Relaxed structures from a DFT study of CH3C(CH)NCHCHNC(CH)CH3 adsorbed on Al/Ni-terminated NiAl(110)

They can include metastable forms and reference structures, such as a clean host or a free molecule. Learned potentials proposed many of the starting structures, and made any amorphous part.

A slab (Al56C8H10N2Ni56), relaxed in rev-vdW-DF2 with the first 56 atoms held:
132
Lattice="14.112 0 0 -4.704 11.6418 0 0 0 25" pbc="T T F"
Ni 0 0 6
Ni 7.056 0 6
Al 4.704 0.832 6
Al 11.76 0.832 6
Ni 2.352 1.663 6
Ni 9.408 1.663 6
Al 0 2.495 6
Al 7.056 2.495 6
Ni 4.704 3.326 6
Ni 11.76 3.326 6
Al 2.352 4.158 6
Al 9.408 4.158 6
Ni 0 4.989 6
Ni 7.056 4.989 6
Al -2.352 5.821 6
Al 4.704 5.821 6
Ni 2.352 6.652 6
Ni 9.408 6.652 6
Al 0 7.484 6
Al 7.056 7.484 6
Ni -2.352 8.316 6
Ni 4.704 8.316 6
Al 2.352 9.147 6
Al 9.408 9.147 6
Ni 0 9.979 6
Ni 7.056 9.979 6
Al -2.352 10.81 6
Al 4.704 10.81 6
Ni 3.528 0 8.037
Ni 10.584 0 8.037
Al 1.176 0.832 8.037
Al 8.232 0.832 8.037
Ni 5.88 1.663 8.037
Ni 12.936 1.663 8.037
Al 3.528 2.495 8.037
Al 10.584 2.495 8.037
Ni 1.176 3.326 8.037
Ni 8.232 3.326 8.037
Al -1.176 4.158 8.037
Al 5.88 4.158 8.037
Ni 3.528 4.989 8.037
Ni 10.584 4.989 8.037
Al 1.176 5.821 8.037
Al 8.232 5.821 8.037
Ni -1.176 6.652 8.037
Ni 5.88 6.652 8.037
Al 3.528 7.484 8.037
Al 10.584 7.484 8.037
Ni 1.176 8.316 8.037
Ni 8.232 8.316 8.037
Al -1.176 9.147 8.037
Al 5.88 9.147 8.037
Ni -3.528 9.979 8.037
Ni 3.528 9.979 8.037
Al 1.176 10.81 8.037
Al 8.232 10.81 8.037
Ni 0.022 0.021 10.042
Al 11.784 0.839 10.039
Ni 2.355 1.669 10.046
Al 7.043 2.454 10.049
Ni 4.686 3.317 10.024
Al 2.343 4.147 10.047
Ni 0.015 5.003 10.028
Ni 2.341 6.627 10.045
Al 0.016 7.497 10.041
Ni -2.321 8.353 10.001
Al 2.34 9.121 10.037
Ni -0.003 9.98 10.025
Al 4.705 10.783 10.046
Al 4.705 0.826 10.068
Ni 9.401 1.643 10.132
Al 0.001 2.51 10.053
Ni 11.72 3.35 10.133
Ni 7.028 4.935 10.084
Al -2.328 5.845 10.053
Al 4.692 5.815 10.077
Al 7.075 7.477 10.069
Ni 4.708 8.281 10.056
Al 9.412 9.154 10.083
Ni 7.077 9.971 10.052
Al -2.34 10.828 10.064
Ni 2.371 11.625 10.09
Al 9.41 4.136 10.171
Ni 9.418 6.628 10.169
Ni 5.95 11.596 11.933
Ni 3.539 0.01 12.007
Ni 5.812 1.652 12.01
Ni 12.975 1.692 11.986
Ni 1.189 3.326 11.992
Ni 3.435 4.963 11.987
Ni -1.081 6.727 11.976
Ni 1.17 8.296 11.99
Ni 3.491 9.86 11.966
Ni -3.489 10.046 11.998
Ni 7.932 3.243 12.113
Al -1.096 4.176 12.148
Al 5.72 4.203 12.147
Ni 10.81 5.211 12.136
Al 8.131 5.71 12.057
Ni 5.884 6.699 12.071
Al 10.675 7.624 12.076
Ni 8.236 8.418 12.118
Al 5.856 9.18 12.119
Al 8.316 0.608 12.23
Al 1.195 0.859 12.216
Al 10.624 2.379 12.193
Al 3.508 2.489 12.216
Al 1.167 5.82 12.232
Al 3.5 7.434 12.188
Al -1.151 9.184 12.212
Al 1.16 10.765 12.157
Al 8.277 10.868 12.181
C 6.813 7.703 13.523
N 9.628 3.241 13.636
C 7.684 1.836 13.653
N 8.594 6.115 13.858
C 10.371 4.408 14.006
C 8.061 7.364 14.142
C 8.433 2.889 14.229
C 9.871 5.722 14.178
H 6.277 8.413 14.191
H 6.803 1.577 14.256
H 11.304 4.186 14.534
H 10.504 6.393 14.772
H 9.647 8.366 15.243
H 7.505 4.521 15.303
C 8.581 8.11 15.344
C 8.01 3.564 15.503
H 8.032 9.051 15.477
H 7.317 2.912 16.05
H 8.883 3.779 16.139
H 8.466 7.494 16.253

A slab (Al56C8H10N2Ni56), relaxed in rev-vdW-DF2 with the first 56 atoms held:
132
Lattice="14.112 0 0 -4.704 11.6418 0 0 0 25" pbc="T T F"
Ni 0 0 6
Ni 7.056 0 6
Al 4.704 0.832 6
Al 11.76 0.832 6
Ni 2.352 1.663 6
Ni 9.408 1.663 6
Al 0 2.495 6
Al 7.056 2.495 6
Ni 4.704 3.326 6
Ni 11.76 3.326 6
Al 2.352 4.158 6
Al 9.408 4.158 6
Ni 0 4.989 6
Ni 7.056 4.989 6
Al -2.352 5.821 6
Al 4.704 5.821 6
Ni 2.352 6.652 6
Ni 9.408 6.652 6
Al 0 7.484 6
Al 7.056 7.484 6
Ni -2.352 8.316 6
Ni 4.704 8.316 6
Al 2.352 9.147 6
Al 9.408 9.147 6
Ni 0 9.979 6
Ni 7.056 9.979 6
Al -2.352 10.81 6
Al 4.704 10.81 6
Ni 3.528 0 8.037
Ni 10.584 0 8.037
Al 1.176 0.832 8.037
Al 8.232 0.832 8.037
Ni 5.88 1.663 8.037
Ni 12.936 1.663 8.037
Al 3.528 2.495 8.037
Al 10.584 2.495 8.037
Ni 1.176 3.326 8.037
Ni 8.232 3.326 8.037
Al -1.176 4.158 8.037
Al 5.88 4.158 8.037
Ni 3.528 4.989 8.037
Ni 10.584 4.989 8.037
Al 1.176 5.821 8.037
Al 8.232 5.821 8.037
Ni -1.176 6.652 8.037
Ni 5.88 6.652 8.037
Al 3.528 7.484 8.037
Al 10.584 7.484 8.037
Ni 1.176 8.316 8.037
Ni 8.232 8.316 8.037
Al -1.176 9.147 8.037
Al 5.88 9.147 8.037
Ni -3.528 9.979 8.037
Ni 3.528 9.979 8.037
Al 1.176 10.81 8.037
Al 8.232 10.81 8.037
Ni 0.011 0.005 10.031
Al 4.699 0.817 10.049
Ni 9.422 1.638 10.014
Al -0.014 2.486 10.034
Al 7.057 2.48 10.04
Ni 11.768 3.325 10.027
Al 9.412 4.149 10.04
Ni -0.008 4.994 10.032
Al -2.343 5.828 10.046
Ni 4.701 8.315 10.021
Ni 0.004 9.973 10.042
Al -2.332 10.829 10.033
Ni 2.357 11.622 10.026
Al 11.763 0.83 10.066
Ni 2.36 1.69 10.085
Ni 4.71 3.309 10.108
Al 2.353 4.153 10.068
Ni 7.044 4.998 10.129
Al 4.677 5.8 10.089
Ni 2.357 6.628 10.072
Ni 9.415 6.642 10.11
Al -0.004 7.493 10.064
Al 7.08 7.498 10.088
Ni -2.375 8.32 10.086
Al 2.355 9.135 10.068
Al 9.416 9.144 10.07
Ni 7.08 9.961 10.071
Al 4.712 10.797 10.069
Ni 5.884 1.62 11.926
Ni 1.068 3.322 11.931
Ni 8.263 3.271 11.911
Ni 10.604 4.979 11.922
Ni 5.847 6.692 11.928
Ni -3.469 10.075 11.93
Ni 10.575 0.011 11.989
Ni 12.936 1.699 11.988
Ni -1.199 6.667 11.988
Ni 1.172 8.333 11.994
Ni 3.525 9.976 11.992
Ni -1.175 11.64 11.991
Ni 3.391 5.006 12.075
Ni 8.251 8.452 12.073
Al 8.229 0.818 12.182
Al 1.169 0.858 12.198
Al 10.587 2.494 12.182
Al -1.207 4.181 12.209
Al 5.902 4.161 12.236
Al 8.21 5.801 12.235
Al 1.108 5.861 12.166
Al 3.516 7.492 12.191
Al -1.163 9.159 12.195
Al 5.871 9.16 12.189
Al 1.178 10.811 12.201
Al 8.225 10.89 12.159
Al 3.543 2.456 12.273
Al 10.604 7.466 12.273
C 3.433 3.922 13.755
C 9.256 8.051 13.755
N 5.786 4.152 14.168
N 8.261 5.907 14.167
H 2.483 3.853 14.297
H 9.634 8.926 14.296
C 4.538 3.936 14.637
C 8.878 7.013 14.637
C 6.895 4.039 15.011
C 8.001 4.823 15.011
H 6.873 3.239 15.757
H 8.765 4.578 15.755
C 4.337 3.689 16.106
C 9.175 7.122 16.106
H 4.75 2.708 16.395
H 3.271 3.695 16.357
H 9.965 6.408 16.396
H 9.522 8.13 16.357
H 4.859 4.449 16.708
H 8.285 6.881 16.707

A slab (Al56C8H10N2Ni56), relaxed in rev-vdW-DF2 with the first 56 atoms held:
132
Lattice="14.112 0 0 -4.704 11.6418 0 0 0 25" pbc="T T F"
Ni 0 0 6
Ni 7.056 0 6
Al 4.704 0.832 6
Al 11.76 0.832 6
Ni 2.352 1.663 6
Ni 9.408 1.663 6
Al 0 2.495 6
Al 7.056 2.495 6
Ni 4.704 3.326 6
Ni 11.76 3.326 6
Al 2.352 4.158 6
Al 9.408 4.158 6
Ni 0 4.989 6
Ni 7.056 4.989 6
Al -2.352 5.821 6
Al 4.704 5.821 6
Ni 2.352 6.652 6
Ni 9.408 6.652 6
Al 0 7.484 6
Al 7.056 7.484 6
Ni -2.352 8.316 6
Ni 4.704 8.316 6
Al 2.352 9.147 6
Al 9.408 9.147 6
Ni 0 9.979 6
Ni 7.056 9.979 6
Al -2.352 10.81 6
Al 4.704 10.81 6
Ni 3.528 0 8.037
Ni 10.584 0 8.037
Al 1.176 0.832 8.037
Al 8.232 0.832 8.037
Ni 5.88 1.663 8.037
Ni 12.936 1.663 8.037
Al 3.528 2.495 8.037
Al 10.584 2.495 8.037
Ni 1.176 3.326 8.037
Ni 8.232 3.326 8.037
Al -1.176 4.158 8.037
Al 5.88 4.158 8.037
Ni 3.528 4.989 8.037
Ni 10.584 4.989 8.037
Al 1.176 5.821 8.037
Al 8.232 5.821 8.037
Ni -1.176 6.652 8.037
Ni 5.88 6.652 8.037
Al 3.528 7.484 8.037
Al 10.584 7.484 8.037
Ni 1.176 8.316 8.037
Ni 8.232 8.316 8.037
Al -1.176 9.147 8.037
Al 5.88 9.147 8.037
Ni -3.528 9.979 8.037
Ni 3.528 9.979 8.037
Al 1.176 10.81 8.037
Al 8.232 10.81 8.037
Al 4.726 0.85 10.035
Ni 9.408 1.649 10.04
Ni 2.361 1.671 10.035
Al 7.043 2.486 10.042
Ni 4.696 3.332 10.037
Ni 11.769 3.311 10.014
Ni 0.012 4.987 10.026
Al 11.75 5.819 10.048
Ni 2.352 6.651 10.043
Al 0.013 7.489 10.046
Al 7.047 7.485 10.042
Ni 7.045 9.987 10.027
Ni 2.355 11.625 10.046
Al 11.775 0.832 10.057
Al 0.003 2.493 10.066
Al 9.398 4.141 10.059
Al 2.354 4.16 10.063
Ni 7.052 5.007 10.088
Al 4.704 5.821 10.076
Ni -2.352 8.311 10.118
Ni 4.701 8.315 10.051
Al 2.343 9.145 10.051
Ni -0.018 9.986 10.074
Al -2.341 10.809 10.063
Al 4.695 10.819 10.056
Ni -4.67 11.614 10.069
Ni 9.369 6.654 10.226
Al 9.406 9.141 10.153
Ni 3.597 0.105 11.931
Ni 10.614 4.93 11.933
Ni -1.135 6.638 11.923
Ni 10.597 0.028 11.974
Ni 5.886 1.661 11.992
Ni 12.923 1.675 11.993
Ni 8.202 3.224 11.961
Ni 1.177 3.357 11.991
Ni 3.504 4.992 11.993
Ni 5.925 6.66 12.033
Ni 1.187 8.313 11.986
Ni 3.504 9.96 11.979
Ni 8.04 8.336 12.057
Al 5.81 9.234 12.123
Ni -3.466 10.143 12.081
Al 8.233 0.79 12.203
Al 1.169 0.921 12.159
Al 3.533 2.529 12.206
Al 10.576 2.49 12.191
Al 5.858 4.142 12.178
Al -1.165 4.158 12.176
Al 1.174 5.831 12.207
Al 3.517 7.475 12.169
Al 10.574 7.492 12.237
Al -1.117 9.131 12.234
Al 1.189 10.815 12.192
Al 8.24 10.829 12.166
Al 8.235 5.634 12.295
C 6.645 7.759 13.531
C -2.406 9.809 13.735
N 8.37 6.204 14.14
H 5.981 8.441 14.111
N 10.804 7.636 14.168
H -1.993 10.678 14.262
C 7.666 7.316 14.427
C -2.664 8.736 14.612
C 9.477 5.796 14.919
C 10.623 6.505 14.97
H 9.397 4.83 15.425
H 11.45 6.159 15.598
H 8.794 8.671 15.647
C 7.895 8.04 15.726
H 7.045 8.69 15.963
C -2.189 8.775 16.038
H -1.341 8.081 16.173
H -1.85 9.781 16.308
H 8.061 7.332 16.551
H -2.98 8.457 16.735

A slab (Al56C8H10N2Ni56), relaxed in rev-vdW-DF2 with the first 56 atoms held:
132
Lattice="14.112 0 0 -4.704 11.6418 0 0 0 25" pbc="T T F"
Ni 0 0 6
Ni 7.056 0 6
Al 4.704 0.832 6
Al 11.76 0.832 6
Ni 2.352 1.663 6
Ni 9.408 1.663 6
Al 0 2.495 6
Al 7.056 2.495 6
Ni 4.704 3.326 6
Ni 11.76 3.326 6
Al 2.352 4.158 6
Al 9.408 4.158 6
Ni 0 4.989 6
Ni 7.056 4.989 6
Al -2.352 5.821 6
Al 4.704 5.821 6
Ni 2.352 6.652 6
Ni 9.408 6.652 6
Al 0 7.484 6
Al 7.056 7.484 6
Ni -2.352 8.316 6
Ni 4.704 8.316 6
Al 2.352 9.147 6
Al 9.408 9.147 6
Ni 0 9.979 6
Ni 7.056 9.979 6
Al -2.352 10.81 6
Al 4.704 10.81 6
Ni 3.528 0 8.037
Ni 10.584 0 8.037
Al 1.176 0.832 8.037
Al 8.232 0.832 8.037
Ni 5.88 1.663 8.037
Ni 12.936 1.663 8.037
Al 3.528 2.495 8.037
Al 10.584 2.495 8.037
Ni 1.176 3.326 8.037
Ni 8.232 3.326 8.037
Al -1.176 4.158 8.037
Al 5.88 4.158 8.037
Ni 3.528 4.989 8.037
Ni 10.584 4.989 8.037
Al 1.176 5.821 8.037
Al 8.232 5.821 8.037
Ni -1.176 6.652 8.037
Ni 5.88 6.652 8.037
Al 3.528 7.484 8.037
Al 10.584 7.484 8.037
Ni 1.176 8.316 8.037
Ni 8.232 8.316 8.037
Al -1.176 9.147 8.037
Al 5.88 9.147 8.037
Ni -3.528 9.979 8.037
Ni 3.528 9.979 8.037
Al 1.176 10.81 8.037
Al 8.232 10.81 8.037
Al 4.697 0.811 10.045
Al 11.77 0.855 10.044
Ni 2.333 1.646 10.013
Ni 9.414 1.689 10.022
Al -0.011 2.488 10.037
Ni 11.759 3.337 10.045
Al 2.332 4.134 10.041
Ni -0.022 4.978 10.03
Al 0.007 7.467 10.049
Ni -2.339 8.308 10.039
Al 2.344 9.135 10.045
Al 9.422 9.166 10.037
Ni -0.001 9.956 10.042
Al -2.333 10.812 10.037
Al 4.701 10.825 10.044
Ni 2.345 11.632 10.018
Al 7.061 2.497 10.07
Ni 4.717 3.324 10.084
Al 9.4 4.184 10.055
Ni 7.015 5.001 10.105
Al 4.701 5.808 10.132
Al 11.756 5.817 10.064
Ni 2.385 6.619 10.109
Ni 9.403 6.684 10.061
Al 7.071 7.506 10.145
Ni 4.721 8.314 10.131
Ni 7.06 10.001 10.104
Ni 9.406 11.628 10.08
Ni 10.575 0.069 11.924
Ni 5.88 1.597 11.937
Ni -3.414 9.987 11.935
Ni 3.502 10.005 11.936
Ni 12.945 1.704 11.982
Ni 1.116 3.278 11.965
Ni 8.271 3.335 11.981
Ni 3.38 4.857 12.044
Ni 10.581 4.966 11.992
Ni -1.155 6.64 11.987
Ni 1.159 8.304 11.975
Ni 8.489 8.335 12.045
Ni -1.174 11.608 11.993
Al 3.508 2.414 12.101
Al 1.123 5.802 12.146
Ni 5.875 6.694 12.074
Al 1.192 0.834 12.185
Al 8.232 0.841 12.177
Al 10.59 2.503 12.207
Al -1.188 4.165 12.211
Al 8.247 5.845 12.19
Al 10.677 7.424 12.173
Al 3.466 7.535 12.186
Al -1.145 9.127 12.211
Al 5.884 9.237 12.218
Al 1.178 10.789 12.198
Al 8.218 10.916 12.221
Al 5.965 4.107 12.286
C 4.551 4.347 13.664
C 8.594 9.525 13.667
N 4.443 6.812 13.755
C 3.89 5.515 14.073
N 6.289 9.054 14.103
H 4.226 3.46 14.238
H 9.548 9.654 14.193
C 7.528 9.295 14.567
C 4.394 7.748 14.81
C 5.239 8.784 14.984
H 2.341 4.456 15.113
H 2.072 6.214 15.072
C 2.842 5.431 15.163
H 3.589 7.64 15.538
H 5.088 9.441 15.845
C 7.76 9.311 16.051
H 3.306 5.529 16.159
H 8.827 9.413 16.276
H 7.376 8.388 16.513
H 7.224 10.153 16.52
